Relaxed structures: amorphous Al75B25 oxynitride with 16% N

A learned potential made each cell by melting and quenching, and DFT then relaxed it at 0 K.

A cell of the glass, with its volume free (Al31B10N9O48), relaxed in r2SCAN+rVV10:
98
Lattice="9.9685 0 0 0 9.9685 0 0 0 9.9685" pbc="T T T"
O 6.158 4.252 0.135
N 6.691 7.327 0.085
Al 3.614 0.568 0.228
Al 3.25 6.269 0.288
O 1.43 5.971 0.545
O 5.247 9.816 0.544
O 2.774 8.236 0.602
O 7.147 1.705 0.804
O 3.582 4.324 0.798
O 9.405 4.002 0.94
Al 8.611 2.582 1.51
O 4.481 6.351 1.547
Al 9.669 9.602 1.528
O 9.947 1.376 1.588
Al 6.55 0.238 1.709
Al 5.247 4.683 1.693
O 7.95 9.102 1.73
O 2.645 0.424 1.765
Al 0.588 6.844 1.91
Al 7.181 7.237 1.917
B 2.414 8.891 1.947
O 8.859 6.496 2.203
N 0.991 8.61 2.393
O 6.618 5.567 2.539
O 1.929 3.334 2.749
Al 1.489 1.514 2.849
O 4.922 3.361 2.928
N 7.812 3.096 3.133
Al 4.558 7.158 3.062
O 6.057 8.111 3.132
O 3.229 8.322 3.09
Al 8.203 5.018 3.224
O 6.147 0.689 3.382
O 1.43 6.269 3.37
Al 6.228 2.437 3.694
Al 3.397 3.258 3.8
Al 1.278 4.608 3.76
O 4.086 5.784 4.033
O 3.038 1.611 4.12
N 0.228 1.232 4.175
O 9.661 4.301 4.243
Al 1.736 7.94 4.156
Al 9.081 2.601 4.399
Al 5.979 9.209 4.611
O 8.122 6.179 4.787
O 9.825 8.02 4.791
B 3.263 5.719 5.091
N 2.569 4.399 5.201
B 8.789 7.293 5.262
Al 0.178 9.818 5.264
O 1.872 9.367 5.378
O 4.459 9.556 5.44
Al 3.118 0.656 5.536
O 5.752 2.424 5.458
O 5.72 7.511 5.646
O 5.922 4.754 5.711
N 2.897 6.887 5.872
O 7.145 9.866 5.865
O 8.336 2.398 5.963
Al 6.794 6.212 6.073
B 5.455 3.621 6.207
B 1.746 4.222 6.426
O 8.121 7.686 6.421
Al 4.277 8.086 6.478
Al 6.84 1.532 6.707
O 1.035 3.091 6.754
B 7.948 9.094 6.85
O 9.333 9.724 6.821
O 3.178 1.642 7.058
B 2.093 6.616 7.069
O 1.614 5.314 7.27
O 4.774 3.446 7.373
Al 9.131 2.865 7.455
O 7.211 5.615 7.81
O 5.493 1.214 7.873
B 4.371 2.082 7.867
O 1.78 7.573 7.943
O 4.509 8.592 8.087
Al 1.754 1.936 8.176
O 7.507 2.456 8.178
O 9.319 4.403 8.251
B 8.518 5.51 8.331
N 7.527 9.253 8.3
O 0.014 1.702 8.484
Al 9.152 0.196 8.557
O 4.256 6.038 8.838
O 2.25 0.388 9.038
O 9.144 6.464 9.011
Al 5.852 8.811 9.11
Al 5.938 5.813 9.208
Al 1.645 8.7 9.225
O 1.951 3.382 9.321
Al 6.195 2.532 9.413
Al 8.332 7.937 9.432
N 4.148 2.28 9.468
Al 0.545 4.599 9.729
N 9.861 8.979 9.752
B 3.263 3.376 9.883

A cell of the glass, with its volume free (Al31B10N9O48), relaxed in r2SCAN+rVV10:
98
Lattice="10.0964 0 0 0 10.0964 0 0 0 10.0964" pbc="T T T"
O 3.434 2.577 0.066
B 7.425 2.759 0.08
O 0.756 2.293 0.162
O 5.971 2.64 0.376
O 9.515 9.246 0.446
O 4.863 5.244 0.456
Al 9.566 7.513 0.48
Al 0.628 0.498 0.554
O 9.904 4.826 0.658
Al 8.035 5.075 0.652
O 6.504 9.439 0.98
O 2.223 5.722 1.084
Al 3.875 6.434 1.263
N 3.743 8.419 1.255
Al 9.693 2.804 1.411
O 7.952 3.319 1.404
O 2.202 0.219 1.518
Al 3.182 1.719 1.627
Al 8.215 10.07 1.588
O 9.676 1.074 1.948
B 2.59 8.993 1.88
Al 6.089 2.09 2.043
O 4.67 0.994 2.236
Al 5.21 9.324 2.208
Al 0.963 5.429 2.322
N 9.985 6.951 2.261
O 7.293 5.647 2.396
O 1.803 8.368 2.744
O 7.264 1.041 2.766
O 2.426 2.661 2.847
O 8.113 8.68 2.797
N 0.238 3.73 2.914
O 4.384 6.088 2.927
Al 8.319 6.941 3.08
B 0.622 7.856 3.179
O 5.616 3.306 3.308
Al 5.817 5.133 3.313
B 1.401 3.139 3.549
O 1.916 5.731 3.838
O 5.678 8.722 3.819
B 9.326 3.971 3.975
Al 7.866 1.527 4.351
O 8.407 3.121 4.369
O 0.23 8.122 4.436
B 5.22 2.564 4.497
Al 7.517 8.899 4.485
O 9.492 5.171 4.627
Al 3.568 6.057 4.58
O 7.801 7.104 4.775
O 8.794 0.157 4.917
O 1.703 0.566 5.018
O 6.164 1.7 5.011
O 1.403 3.267 4.954
O 5.279 5.319 5.023
O 4.037 2.631 5.066
Al 1.175 5.116 5.34
O 3.557 7.677 5.33
Al 0.353 9.649 5.318
Al 2.52 1.939 5.581
Al 5.204 8.376 5.603
Al 8.649 6.114 6.045
O 6.685 9.326 5.984
O 2.835 5.176 6.06
O 4.269 9.887 6.372
Al 5.834 0.679 6.54
O 0.348 5.967 6.64
Al 5.729 5.335 6.738
Al 2.909 8.678 6.694
N 7.514 4.845 6.809
N 1.053 8.959 6.98
N 5.683 7.111 7.208
O 2.596 2.394 7.292
Al 3.079 4.127 7.387
O 8.617 7.417 7.375
O 6.91 1.61 7.492
Al 0.268 7.412 7.621
O 9.737 0.583 7.945
O 4.758 4.24 7.923
B 7.638 4.231 7.973
B 0.845 10.012 8.015
B 4.798 7.537 8.292
N 3.436 7.898 8.283
Al 8.054 0.727 8.422
Al 7.207 7.536 8.459
O 1.939 4.247 8.712
O 7.22 9.304 8.799
Al 2.035 2.256 9.024
N 1.817 0.243 9.059
N 7.637 3.935 9.265
O 0.628 6.987 9.303
O 4.934 0.031 9.351
O 5.622 7.777 9.469
Al 3.402 9.281 9.492
Al 4.794 3.75 9.717
B 6.022 9.301 9.695
Al 1.202 5.369 9.775
O 8.038 1.475 10.025
O 8.063 6.741 10.008

A cell of the glass, with its volume free (Al30B11N9O48), relaxed in r2SCAN+rVV10:
98
Lattice="10.3246 0 0 0 10.3246 0 0 0 10.3246" pbc="T T T"
O 1.047 8.509 0.024
B 1.398 1.459 0.081
Al 2.768 5.444 0.232
Al 5.418 9.72 0.252
O 4.018 4.085 0.351
B 9.095 5.058 0.357
O 3.851 8.876 0.373
O 9.531 6.429 0.576
Al 8.123 2.686 0.826
O 6.397 3.132 0.772
N 2.238 1.656 1.068
O 6.609 8.737 1.08
O 4.943 0.767 1.268
N 9.322 4.013 1.258
B 0.861 9.003 1.367
Al 3.055 3.224 1.567
O 2.653 6.827 1.619
N 9.732 8.912 1.711
N 1.964 4.664 1.792
O 7.785 1.3 1.945
B 6.451 7.693 1.968
Al 5.963 1.969 2.086
Al 3.703 8.236 2.069
O 1.929 9.401 2.083
Al 9.203 7.162 2.249
Al 3.194 0.535 2.3
N 5.19 7.179 2.41
Al 0.276 4.321 2.503
B 2.307 5.846 2.542
O 7.548 7.034 2.498
O 4.173 2.587 2.76
Al 8.655 10.282 2.795
O 10.175 6.052 3.207
O 4.143 9.592 3.237
O 6.384 2.812 3.645
O 0.725 3.188 3.648
B 5.284 6.469 3.636
O 4.74 5.239 3.902
N 2.137 6.127 3.947
O 7.564 9.569 3.923
O 9.738 0.747 4.01
O 2.505 0.886 4.023
Al 4.757 3.514 4.196
B 0.781 6.477 4.23
Al 0.963 1.635 4.252
O 5.778 7.184 4.794
Al 3.726 10.188 4.902
B 6.886 2.942 4.95
Al 6.808 8.67 5.119
O 8.166 2.885 5.248
Al 2.868 5.176 5.341
O 0.308 7.08 5.332
O 3.416 3.5 5.394
Al 9.104 1.479 5.57
O 2.998 8.703 5.647
O 5.806 3.212 5.786
O 0.459 1.977 5.944
O 5.312 9.399 5.856
Al 4.517 7.697 6.014
O 4.059 1.023 6.402
O 1.417 4.899 6.399
O 3.78 6.171 6.455
O 7.74 8.483 6.625
O 0.333 9.694 6.605
Al 4.333 2.749 6.877
Al 0.998 3.293 6.876
Al 0.557 6.361 6.907
Al 1.801 8.91 6.924
N 8.433 0.918 7.215
Al 9.086 9.494 7.216
Al 4.612 10.048 7.516
O 9.432 5.727 7.571
O 5.366 7.565 7.642
O 2.378 2.705 7.821
O 1.411 7.503 7.921
O 9.89 3.426 8.017
O 3.985 4.246 8.1
Al 4.53 6.035 8.121
O 3.053 9.438 8.163
B 9.212 4.648 8.317
Al 6.915 8.343 8.275
Al 6.952 1.192 8.429
O 5.582 2.367 8.379
Al 9.492 1.742 8.519
B 2.684 3.873 8.494
N 5.994 9.963 8.777
O 8.829 9.011 8.879
O 5.986 5.214 8.977
B 7.244 5.735 9.249
O 1.843 4.541 9.288
O 7.424 7.046 9.349
O 3.455 6.619 9.411
Al 2.659 8.226 9.443
O 0.539 1.217 9.496
N 8.312 4.752 9.461
O 8.153 1.8 9.621
Al 5.418 3.631 9.678
Al 9.539 8.136 10.17

A cell of the glass, with its volume free (Al31B10N9O48), relaxed in r2SCAN+rVV10:
98
Lattice="10.1746 0 0 0 10.1746 0 0 0 10.1746" pbc="T T T"
Al 5.672 7.85 0.15
Al 2.122 9.559 0.363
O 8.342 0.437 0.617
Al 7.695 5.882 0.971
O 1.763 6.254 1.006
O 3.829 9.61 1.133
N 9.395 5.374 1.249
Al 5.287 3.529 1.269
O 4.608 6.981 1.305
O 3.694 4.329 1.393
O 6.628 4.58 1.437
Al 9.749 9.812 1.389
O 6.313 8.896 1.46
Al 6.886 0.499 1.618
Al 0.164 6.783 1.872
O 1.325 9.733 1.938
Al 4.203 0.936 1.956
B 9.55 4.202 1.964
O 9.147 8.211 1.965
O 2.749 1.808 2.141
O 0.53 3.371 2.09
Al 3.228 5.974 2.066
Al 2.324 3.496 2.22
N 5.706 1.918 2.326
Al 4.448 8.403 2.519
O 7.354 6.486 2.697
O 9.434 0.913 2.778
O 8.59 3.675 2.924
Al 7.35 8.233 2.852
O 3.032 7.466 3.12
Al 2.124 0.205 3.339
Al 7.121 4.806 3.294
O 2.471 4.847 3.36
O 0.757 6.792 3.549
O 4.011 10.121 3.519
N 7.389 10.051 3.515
Al 9.961 2.508 3.573
B 5.705 2.484 3.711
B 8.537 0.639 3.804
O 5.734 3.825 3.834
O 5.695 8.242 3.834
B 1.9 7.584 3.99
O 1.221 1.494 4.143
O 1.697 8.988 4.427
Al 5.71 9.938 4.458
O 0.227 3.945 4.699
Al 1.455 5.282 4.745
O 5.671 1.659 4.844
O 8.874 1.422 4.92
O 3.004 2.616 5.023
O 7.542 5.207 5.109
B 1.837 1.924 5.311
O 2.111 6.871 5.36
Al 9.084 4.575 5.674
B 3.233 3.4 6.144
O 2.704 4.668 6.121
Al 1.808 8.549 6.147
O 4.942 6.441 6.223
O 5.533 9.834 6.245
O 9.975 5.879 6.347
Al 6.516 5.761 6.452
Al 5.335 1.467 6.628
N 1.283 1.669 6.555
Al 9.61 1.654 6.552
O 8.712 3.248 6.73
Al 3.228 6.334 6.805
Al 5.312 8.151 6.961
N 3.381 8.301 6.98
O 0.381 8.843 6.995
N 3.888 2.754 7.263
O 7.006 7.266 7.291
B 10.162 6.368 7.618
O 6.338 4.486 7.692
N 6.504 1.663 8.036
Al 2.188 1.862 8.143
Al 7.562 3.215 8.079
O 1.288 6.311 8.071
N 9.278 1.037 8.263
Al 4.663 4.09 8.413
O 9.132 6.755 8.445
Al 9.844 9.436 8.409
B 7.87 7.458 8.475
O 3.657 5.577 8.57
O 8.11 8.902 8.636
Al 3.547 9.07 8.564
O 5.23 8.585 8.79
O 2.792 0.429 9.028
B 9.754 2.26 9.04
Al 7.637 0.429 9.084
O 0.919 2.525 9.196
B 5.764 1.837 9.326
O 8.719 3.116 9.401
Al 2.291 6.409 9.495
O 2.656 8.095 9.678
N 5.086 2.965 9.757
O 7.12 6.911 9.791
O 0.407 9.403 9.976
O 6.066 0.742 10.127

A cell of the glass, with its volume free (Al31B10N9O48), relaxed in r2SCAN+rVV10:
98
Lattice="10.1505 0 0 0 10.1505 0 0 0 10.1505" pbc="T T T"
Al 4.246 4.145 0.14
O 8.868 7.525 0.195
O 2.757 0.041 0.445
O 3.714 6.426 0.421
Al 1.514 3.713 0.528
Al 2.068 6.994 0.685
N 0.922 5.53 0.845
B 7.534 7.428 0.762
O 5.891 3.949 1.046
Al 5.995 9.421 0.997
O 7.208 6.063 1.075
O 9.982 9.886 1.15
O 3.135 3.512 1.495
O 6.062 1.036 1.603
O 7.312 8.498 1.942
O 4.607 8.723 1.944
B 9.571 0.627 2.025
O 8.569 1.579 2.001
Al 3.079 9.64 2.052
O 0.342 3.661 2.173
B 0.533 5.076 2.188
O 2.142 8.07 2.18
Al 6.375 5.1 2.278
Al 3.89 2.675 2.888
O 4.977 5.727 3.025
N 3.211 0.917 3.127
Al 6.87 1.763 3.112
Al 4.436 7.346 3.168
O 0.164 0.855 3.267
Al 9.626 2.57 3.307
N 0.544 5.822 3.37
O 5.549 3.027 3.477
O 7.321 5.079 3.747
Al 1.403 7.38 3.678
Al 7.035 8.739 3.657
O 6.703 0.27 4.159
O 8.092 2.532 4.214
O 3.073 6.925 4.347
O 5.556 8.066 4.307
B 2.771 1.369 4.363
O 3.028 2.748 4.544
O 8.258 7.859 4.577
O 0.637 8.529 4.644
Al 0.493 0.052 4.809
Al 5.736 4.748 4.797
O 0.154 3.18 4.853
Al 0.506 4.874 4.901
Al 7.878 6.184 4.976
B 3.045 5.761 5.182
O 2.072 0.665 5.369
N 4.008 4.787 5.391
Al 8.598 3.377 5.746
Al 6.007 0.214 5.834
B 3.579 3.414 5.834
O 1.799 5.626 5.847
O 6.327 6.233 5.829
N 9.129 5.235 5.929
O 9.368 0.101 6.02
O 6.739 3.697 6.034
O 4.482 9.536 6.075
Al 5.585 7.831 6.161
Al 8.722 8.578 6.167
N 4.621 2.492 6.498
B 6.011 2.645 6.512
N 7.003 9.021 6.707
Al 2.91 9.922 6.715
O 6.774 1.467 6.847
O 2.509 3.429 6.865
B 9.607 5.997 7.043
O 9.272 7.3 7.231
O 1.972 8.552 7.176
O 9.04 2.58 7.325
Al 8.471 0.89 7.358
Al 2.054 4.95 7.658
O 5.098 7.787 7.924
O 0.363 5.452 7.998
Al 3.539 2.531 8.078
O 2.79 6.536 8.119
N 2.768 0.856 8.172
B 1.903 7.708 8.206
Al 6.454 8.891 8.475
O 8.756 9.942 8.695
Al 9.075 3.219 9.005
O 5.372 5.105 9.038
Al 4.42 6.571 8.958
O 2.703 4.083 9.205
O 8.578 4.952 9.313
B 2.75 0.428 9.401
N 1.101 7.833 9.413
O 5.918 0.106 9.482
O 4.616 2.526 9.504
O 7.398 2.807 9.501
Al 9.897 6.173 9.66
O 0.386 2.782 9.758
Al 6.913 4.649 9.841
Al 9.771 9.011 9.803
O 6.543 7.977 10.005
Al 6.087 1.788 10.1

A cell of the glass, with its volume free (Al31B11N10O48), relaxed in r2SCAN+rVV10:
100
Lattice="10.1299 0 0 0 10.1299 0 0 0 10.1299" pbc="T T T"
O 1.269 5.079 0.046
O 8.756 8.833 0
O 0.432 1.251 0.148
N 3.744 5.058 0.082
B 9.841 7.918 0.053
O 0.975 8.706 0.276
B 3.327 6.433 0.367
B 7.425 5.699 0.557
O 6.623 6.807 0.582
Al 4.638 9.625 0.679
B 8.33 9.931 0.68
O 4.949 1.218 0.773
O 9.643 6.789 0.931
N 2.113 2.574 1.294
O 9.278 3.176 1.595
B 8.014 3.535 1.643
Al 2.157 4.511 1.582
N 3.056 7.096 1.572
O 3.12 9.893 1.585
O 6.977 2.611 1.719
O 7.582 4.889 1.653
B 6.045 7.413 1.678
O 5.708 8.692 1.687
Al 0.374 1.942 1.798
Al 1.995 8.56 1.754
O 8.314 10.121 2.02
Al 3.521 1.514 2.141
O 0.719 5.035 2.698
Al 10.04 6.608 2.652
O 5.754 6.597 2.794
O 4.508 2.839 2.904
O 0.67 8.249 2.941
O 3.273 4.931 2.987
Al 3.908 6.534 3.051
O 0.375 0.973 3.266
Al 6.188 2.646 3.354
Al 7.478 0.444 3.489
O 8.664 6.52 3.644
O 5.777 0.857 3.666
Al 7.094 5.943 3.793
O 3.059 0.849 3.969
Al 9.99 9.47 3.987
Al 3.631 3.691 4.186
O 6.783 4.243 4.171
O 7.765 2.008 4.302
O 1.918 3.134 4.304
Al 0.766 4.486 4.41
O 8.171 9.257 4.449
N 3.598 7.318 4.601
Al 1.501 1.367 4.777
Al 4.495 0.696 4.978
O 5.308 9.08 5.137
O 1.264 5.892 5.2
Al 7.947 3.395 5.35
O 6.679 6.779 5.447
B 4.308 8.108 5.44
O 4.522 2.524 5.525
O 9.675 3.669 5.467
N 0.619 9.959 5.517
Al 6.996 8.552 5.569
N 4.218 4.825 5.724
Al 2.817 6.159 5.874
Al 5.867 5.487 6.357
B 4.251 3.558 6.468
O 1.516 2.077 6.569
O 7.113 4.263 6.718
N 3.817 0.378 6.887
N 3.916 8.007 6.878
B 0.609 9.698 6.865
B 3.125 9.248 7.095
O 7.066 9.446 7.109
Al 0.131 3.046 7.172
O 8.611 2.301 7.554
O 2.175 5.779 7.599
N 1.764 9.068 7.62
Al 2.865 1.841 7.759
Al 5.441 10.067 7.759
N 3.935 3.404 7.86
O 9.804 10.092 7.902
Al 8.044 0.655 8.076
O 9.684 4.435 8.129
O 5.479 5.928 8.077
Al 7.928 3.942 8.287
Al 1.672 7.332 8.293
O 6.259 1.311 8.352
Al 4.647 7.442 8.445
O 0 7.217 8.848
O 1.574 2.946 8.86
Al 2.431 4.525 8.867
Al 5.004 4.421 9.044
O 5.098 9.005 9.175
Al 1.01 10.043 9.211
O 2.52 0.938 9.309
O 6.492 3.546 9.412
O 3.142 7.301 9.356
O 8.059 5.39 9.515
Al 9.85 5.576 9.535
O 7.872 0.803 9.957
B 1.723 2.029 10.028
Al 6.383 1.885 10.118
